Relaxed structures from a DFT study of self-trapped holes (a peroxide at charge +2) in amorphous In-Ga-Zn oxide (In:Ga:Zn = 10:1:1)

They can include metastable forms and reference structures, such as a clean host or a free molecule. Learned potentials proposed many of the starting structures, and made any amorphous part.

A periodic cell (Ga6In60O105Zn6, charge +2), relaxed in r2SCAN:
177
Lattice="13.3438 0 0 0 13.3438 0 0 0 13.3438" pbc="T T T"
O 6.335 9.534 0.044
In 8.369 6.943 0.127
O 6.06 0.931 0.231
O 3.361 1.588 0.176
In 11.945 1.443 0.301
O 0.428 2.532 0.332
O 4.152 5.934 0.284
Ga 11.111 9.267 0.443
O 6.905 5.481 0.524
O 9.225 8.968 0.47
In 3.383 3.834 0.554
O 3.967 11.926 0.692
O 1.174 10.637 0.778
O 11.464 11.076 0.84
O 8.142 12.131 0.826
O 12.871 5.086 1.063
In 6.644 3.02 1.171
Ga 1.763 8.924 1.241
O 10.764 2.868 1.285
In 5.138 10.407 1.532
In 11.183 6.031 1.747
O 3.535 9.092 1.709
In 4.659 0.305 1.775
O 11.63 8.126 1.756
In 10.031 12.442 1.791
Zn 0.259 3.526 1.936
In 5.295 5.865 2.016
O 11.991 0.13 2.138
O 4.983 3.795 2.118
In 13.244 11.698 2.052
O 9.068 6.821 2.214
O 2.146 4.184 2.269
In 9.336 8.786 2.818
O 6.224 1.366 2.872
O 1.343 8.134 2.901
O 5.758 11.946 2.888
O 9.113 0.549 2.984
O 3.158 1.04 3.016
In 9.731 2.557 3.032
O 7.875 3.585 3.018
O 9.442 10.827 2.998
O 10.486 4.739 3.35
In 1.653 5.988 3.289
O 3.759 6.487 3.344
O 12.586 10.376 3.541
O 6.61 6.258 3.564
O 5.464 9.137 3.615
O 0.223 2.735 3.685
O 12.941 6.117 3.727
In 8.547 5.466 3.843
In 12.733 8.283 3.778
In 3.303 8.717 3.795
O 0.754 12.684 3.757
In 7.382 13.162 3.838
In 2.513 2.884 3.948
In 12.492 0.815 4.158
In 6.281 2.859 4.363
O 10.736 8.366 4.395
Zn 10.673 10.763 4.441
In 12.203 4.217 4.474
Ga 6.481 7.853 4.464
In 2.725 13.025 4.499
O 8.085 8.68 4.635
O 3.154 10.68 4.622
O 11 2.341 4.702
In 5.368 10.942 4.763
O 4.393 3.571 4.87
O 11.571 12.366 5.142
O 1.964 4.859 5.161
In 4.006 5.751 5.373
In 0.11 11.232 5.366
O 7.161 1.192 5.544
O 2.92 7.583 5.49
O 7.163 11.81 5.555
O 4.501 12.737 5.614
O 2.517 1.67 5.692
O 0.256 9.081 5.731
O 8.914 6.271 5.777
Ga 9.506 8.187 5.802
O 7.425 3.905 5.878
O 5.751 7.126 5.996
O 12.95 1.131 6.211
O 9.83 10.237 6.173
O 1.677 12.327 6.298
O 12.324 4.493 6.51
Zn 0.843 5.186 6.764
O 5.104 10.162 6.753
In 3.862 2.868 6.882
In 11.389 2.144 6.979
In 8.314 2.233 7
In 6.95 5.609 6.966
In 1.875 8.26 7.046
In 3.339 11.274 6.981
In 5.966 13.307 6.987
In 10.76 12.133 7.111
O 9.847 0.659 7.212
In 1.286 0.853 7.246
O 4.642 4.851 7.195
In 8.001 10.661 7.174
In 10.468 5.552 7.324
O 10.528 7.694 7.274
In 12.236 8.779 7.36
O 12.521 10.989 7.392
O 0.265 7.062 7.589
O 5.508 1.903 7.669
O 9.988 3.485 7.68
In 5.48 8.459 7.813
O 7.6 8.8 7.986
O 2.04 10.061 8.221
O 2.584 2.032 8.421
O 3.51 7.792 8.367
O 4.26 12.598 8.368
O 1.927 5.058 8.478
O 8.539 5.6 8.479
O 7.034 12.116 8.477
O 6.093 6.631 8.71
O 9.671 11.111 8.684
O 12.229 1.844 8.998
O 7.831 2.479 9.016
In 4.029 5.832 9.014
O 1.137 12.983 9.034
O 11.552 5.537 9.137
In 0.291 11.021 9.251
In 0.259 6.096 9.508
O 12.459 9.132 9.457
In 5.784 2.72 9.594
Ga 8.387 4.126 9.631
In 7.909 7.351 9.564
In 3.059 0.324 9.808
Zn 8.647 12.195 9.837
In 11.527 3.547 9.9
O 5.167 9.556 9.856
In 5.41 11.668 9.889
In 2.126 3.452 10.029
O 4.123 3.974 9.987
In 2.924 9.139 10.012
In 10.545 9.7 10.137
O 12.052 12.124 10.237
In 13.146 0.63 10.409
O 0.2 4.104 10.395
O 6.801 4.361 10.521
O 1.665 7.42 10.49
O 9.678 7.854 10.474
O 4.891 1.132 10.635
O 9.75 4.386 10.811
Zn 10.754 6.315 10.944
O 3.57 11.96 10.947
O 1.711 1.546 10.975
O 4.444 6.686 11.031
O 1.272 10.254 11.022
O 7.579 13.132 11.124
O 9.536 11.043 11.441
O 12.619 6.461 11.493
O 6.822 11.885 11.481
In 0.116 8.466 11.579
O 7.166 7.283 11.664
In 5.453 8.523 11.735
O 11.654 2.939 11.986
In 5.768 5.32 12.023
O 3.492 9.099 12.121
O 11.732 9.505 12.084
In 11.472 11.904 12.207
O 2.112 4.616 12.305
In 2.706 6.707 12.299
Ga 4.838 1.604 12.375
O 13.184 0.034 12.51
In 13.314 4.469 12.482
In 2.678 11.063 12.589
O 5.197 3.397 12.726
Zn 1.576 1.226 12.899
In 9.884 3.733 12.872
In 8.083 10.554 12.876
O 10.299 0.16 13.094
In 8.123 0.524 13.054
O 8.217 2.583 13.231
O 10.117 5.815 13.156
O 1.205 7.783 13.301

A periodic cell (Ga6In60O105Zn6, charge +2), relaxed in HSE06:
177
Lattice="13.3438 0 0 0 13.3438 0 0 0 13.3438" pbc="T T T"
O 6.331 9.563 0.035
In 8.376 6.973 0.107
O 6.047 0.939 0.239
O 3.351 1.623 0.179
In 11.93 1.454 0.304
O 0.401 2.531 0.346
O 4.147 5.944 0.307
Ga 11.113 9.283 0.437
O 6.894 5.568 0.506
O 9.227 8.977 0.454
In 3.395 3.858 0.573
O 3.979 11.924 0.694
O 1.201 10.658 0.795
O 11.473 11.091 0.821
O 8.153 12.143 0.809
O 12.845 5.083 1.064
In 6.633 2.975 1.203
O 10.716 2.842 1.281
Ga 1.779 8.939 1.252
In 5.142 10.414 1.535
In 11.174 6.04 1.725
O 11.623 8.13 1.747
O 3.55 9.102 1.721
In 4.658 0.293 1.778
In 10.029 12.45 1.789
Zn 0.282 3.543 1.939
In 5.305 5.876 2.019
O 11.988 0.122 2.144
O 5.009 3.815 2.118
In 13.242 11.697 2.061
O 9.088 6.832 2.197
O 2.164 4.182 2.296
In 9.364 8.78 2.809
O 6.217 1.373 2.887
O 1.364 8.129 2.903
O 5.761 11.948 2.897
O 9.093 0.532 2.997
O 3.174 1.013 3.03
In 9.73 2.538 3.04
O 7.887 3.577 3.045
O 9.491 10.809 2.966
O 10.499 4.748 3.332
In 1.677 5.985 3.317
O 3.775 6.483 3.364
O 6.639 6.275 3.535
O 12.62 10.365 3.54
O 5.471 9.141 3.636
O 0.226 2.748 3.691
O 12.974 6.119 3.736
In 8.565 5.478 3.807
In 12.753 8.274 3.774
In 3.317 8.719 3.798
O 0.748 12.688 3.764
In 7.365 13.172 3.86
In 2.516 2.864 3.952
In 12.505 0.817 4.166
In 6.282 2.862 4.379
O 10.761 8.391 4.385
Zn 10.684 10.752 4.44
In 12.195 4.218 4.466
Ga 6.495 7.849 4.457
In 2.728 12.987 4.488
O 8.112 8.654 4.612
O 3.166 10.697 4.573
O 11.012 2.328 4.681
In 5.355 10.943 4.771
O 4.391 3.556 4.868
O 1.982 4.87 5.175
O 11.59 12.353 5.157
In 4.003 5.75 5.385
In 0.106 11.216 5.369
O 2.946 7.604 5.5
O 7.146 1.187 5.565
O 7.144 11.802 5.561
O 4.486 12.72 5.646
O 2.523 1.655 5.684
O 0.256 9.072 5.74
O 8.921 6.251 5.753
Ga 9.528 8.167 5.774
O 7.376 3.89 5.913
O 5.772 7.109 5.985
O 12.959 1.165 6.22
O 9.808 10.242 6.17
O 1.679 12.3 6.288
O 12.315 4.545 6.478
O 5.053 10.127 6.738
Zn 0.831 5.197 6.761
In 3.86 2.859 6.868
In 11.368 2.096 6.997
In 8.307 2.236 6.998
In 6.977 5.619 6.954
In 1.886 8.258 7.046
In 3.338 11.275 7.001
In 5.952 13.302 7
In 10.752 12.097 7.106
O 9.84 0.625 7.212
In 1.299 0.824 7.22
O 4.599 4.843 7.195
O 10.559 7.669 7.229
In 7.997 10.659 7.178
In 10.482 5.533 7.316
In 12.25 8.763 7.373
O 12.519 10.972 7.395
O 9.978 3.471 7.588
O 0.286 7.081 7.623
O 5.468 1.878 7.688
In 5.464 8.444 7.801
O 7.564 8.818 7.992
O 2.05 10.044 8.223
O 2.571 2.014 8.396
O 3.509 7.77 8.377
O 4.253 12.58 8.392
O 1.901 5.051 8.485
O 8.546 5.605 8.478
O 7.014 12.101 8.473
O 6.098 6.623 8.687
O 9.668 11.098 8.687
O 12.173 1.838 9.036
O 7.804 2.515 8.994
In 4.038 5.822 9.019
O 1.138 12.973 9.02
O 11.563 5.5 9.131
In 0.297 11.006 9.25
In 0.267 6.086 9.522
In 7.905 7.368 9.545
O 12.454 9.14 9.455
In 5.763 2.732 9.587
Ga 8.36 4.145 9.64
In 3.062 0.325 9.81
Zn 8.636 12.19 9.826
In 11.54 3.546 9.946
O 5.144 9.552 9.858
In 5.394 11.646 9.899
In 2.107 3.432 9.971
O 4.091 3.969 9.974
In 2.919 9.109 10.016
In 10.557 9.709 10.153
O 12.069 12.099 10.246
In 13.146 0.607 10.385
O 0.213 4.099 10.423
O 9.691 7.859 10.416
O 6.773 4.366 10.524
O 1.67 7.406 10.511
O 4.869 1.175 10.649
O 9.737 4.364 10.805
O 1.7 1.543 10.945
Zn 10.757 6.32 10.909
O 1.291 10.24 11.009
O 3.583 11.998 10.978
O 4.453 6.678 11.052
O 7.574 13.111 11.138
O 9.542 11.042 11.449
O 12.62 6.466 11.478
O 6.834 11.885 11.458
O 7.186 7.337 11.633
In 0.127 8.465 11.585
In 5.457 8.527 11.733
O 11.643 2.989 12.021
In 5.772 5.325 12.042
O 3.509 9.108 12.114
O 11.744 9.492 12.084
In 11.46 11.931 12.206
In 2.709 6.699 12.315
Ga 4.826 1.634 12.388
O 2.097 4.639 12.371
O 13.14 0.072 12.477
In 13.316 4.479 12.498
In 2.7 11.053 12.587
O 5.203 3.416 12.75
Zn 1.567 1.284 12.872
In 9.862 3.74 12.881
In 8.084 10.563 12.878
In 8.116 0.531 13.05
O 10.287 0.173 13.097
O 8.197 2.586 13.246
O 10.093 5.811 13.152
O 1.229 7.814 13.296

A periodic cell (Ga6In60O105Zn6, charge +1, net moment 1 μB), relaxed in HSE06:
177
Lattice="13.3438 0 0 0 13.3438 0 0 0 13.3438" pbc="T T T"
In 8.347 7.024 0.118
O 6.061 0.934 0.203
O 3.358 1.638 0.184
In 11.942 1.486 0.325
O 4.172 5.95 0.306
O 6.413 9.35 0.268
O 0.417 2.556 0.353
O 6.91 5.582 0.499
O 9.264 8.983 0.476
Ga 11.137 9.296 0.451
In 3.402 3.884 0.577
O 4.048 11.868 0.709
O 8.133 12.165 0.722
O 1.206 10.678 0.804
O 11.483 11.106 0.837
O 12.841 5.108 1.078
In 6.631 2.983 1.19
O 10.735 2.878 1.303
Ga 1.754 8.949 1.264
In 5.17 10.341 1.592
In 11.159 6.062 1.726
O 3.525 9.08 1.72
In 4.694 0.26 1.766
O 11.651 8.139 1.758
In 10.003 12.464 1.757
Zn 0.286 3.571 1.946
In 5.322 5.895 2.011
O 5.026 3.83 2.128
In 13.232 11.706 2.077
O 11.979 0.136 2.156
O 9.088 6.854 2.207
O 2.17 4.188 2.309
In 9.34 8.807 2.817
O 6.229 1.371 2.866
O 1.331 8.135 2.904
O 5.792 11.943 2.915
O 9.093 0.527 3.005
O 3.194 0.98 3.02
In 9.723 2.536 3.037
O 7.891 3.584 3.046
O 9.461 10.842 2.969
O 10.5 4.77 3.338
In 1.679 5.995 3.351
O 3.783 6.472 3.359
O 6.651 6.289 3.523
O 5.452 9.139 3.637
O 12.584 10.384 3.559
O 0.223 2.747 3.686
In 8.566 5.484 3.806
O 12.979 6.126 3.775
In 12.728 8.285 3.786
In 3.297 8.722 3.789
O 0.724 12.696 3.78
In 2.517 2.837 3.941
In 7.367 13.165 3.874
In 12.489 0.82 4.178
In 6.277 2.862 4.359
O 10.729 8.4 4.386
In 12.193 4.219 4.464
Ga 6.482 7.851 4.455
O 3.158 10.725 4.478
Zn 10.64 10.805 4.46
In 2.723 12.948 4.468
O 8.088 8.676 4.621
O 11.006 2.335 4.677
In 5.338 10.95 4.775
O 4.386 3.535 4.86
O 1.98 4.837 5.182
O 11.565 12.371 5.212
In 3.992 5.733 5.385
O 2.852 7.561 5.436
In 0.058 11.224 5.394
O 7.13 1.185 5.561
O 7.129 11.793 5.581
O 2.529 1.628 5.671
O 4.459 12.702 5.679
O 8.896 6.261 5.754
Ga 9.503 8.174 5.782
O 0.214 9.079 5.751
O 7.367 3.89 5.899
O 5.737 7.082 5.958
O 12.976 1.197 6.222
O 9.798 10.257 6.195
O 1.666 12.269 6.285
O 12.307 4.532 6.479
O 4.952 10.053 6.665
Zn 0.823 5.167 6.761
In 3.861 2.838 6.86
In 6.984 5.617 6.945
In 11.372 2.102 7.004
In 8.305 2.235 6.987
In 1.847 8.23 7.017
In 3.317 11.264 7.036
In 5.941 13.286 7.017
O 9.841 0.64 7.186
In 1.311 0.799 7.212
O 4.585 4.819 7.19
O 10.545 7.664 7.225
In 7.985 10.655 7.211
In 10.707 12.092 7.19
In 10.484 5.531 7.323
In 12.228 8.764 7.402
O 12.485 10.972 7.434
O 9.971 3.476 7.557
O 0.25 7.065 7.623
O 5.46 1.858 7.698
In 5.414 8.406 7.767
O 7.532 8.78 7.925
O 2.017 10.004 8.207
O 3.453 7.675 8.294
O 2.573 1.989 8.388
O 4.236 12.543 8.42
O 1.87 5.014 8.474
O 8.558 5.623 8.481
O 6.949 12.059 8.46
O 6.103 6.603 8.66
O 9.594 11.065 8.762
O 7.795 2.569 8.965
In 4.051 5.798 9.028
O 1.161 12.955 9.022
O 12.165 1.836 9.053
O 11.561 5.484 9.14
In 0.316 10.987 9.265
In 0.263 6.065 9.519
In 7.904 7.399 9.523
O 12.46 9.13 9.48
In 5.775 2.73 9.592
Ga 8.35 4.177 9.651
O 4.976 9.479 9.677
In 3.088 0.312 9.826
In 2.099 3.411 9.945
In 5.391 11.543 9.905
In 11.54 3.541 9.979
O 4.081 3.941 9.961
In 2.913 9.029 9.988
Zn 8.396 11.895 10.061
In 10.571 9.729 10.199
O 12.109 12.086 10.262
In 13.164 0.597 10.379
O 0.22 4.085 10.443
O 9.698 7.871 10.405
O 6.765 4.379 10.538
O 1.665 7.379 10.51
O 4.871 1.194 10.657
O 9.731 4.37 10.815
O 7.799 0.202 10.925
O 1.71 1.533 10.943
Zn 10.746 6.328 10.918
O 4.461 6.704 11.007
O 1.339 10.216 11.009
O 3.652 12.032 11.04
O 6.891 10.774 11.148
O 12.615 6.456 11.48
O 7.182 7.364 11.603
In 0.138 8.451 11.581
O 9.626 11.06 11.552
In 5.615 8.778 11.664
In 5.776 5.398 12.035
O 11.643 3.026 12.053
O 3.611 9.123 12.093
O 11.779 9.477 12.106
In 11.475 11.967 12.224
In 2.78 6.747 12.313
Ga 4.827 1.669 12.389
O 2.107 4.685 12.396
O 13.142 0.102 12.483
In 13.337 4.518 12.511
In 2.751 11.016 12.598
O 5.213 3.448 12.753
Zn 1.575 1.304 12.873
In 9.863 3.778 12.903
In 8.049 10.502 12.893
In 8.144 0.563 12.972
O 10.308 0.208 13.131
O 10.076 5.851 13.155
O 8.223 2.606 13.285
O 1.268 7.836 13.275
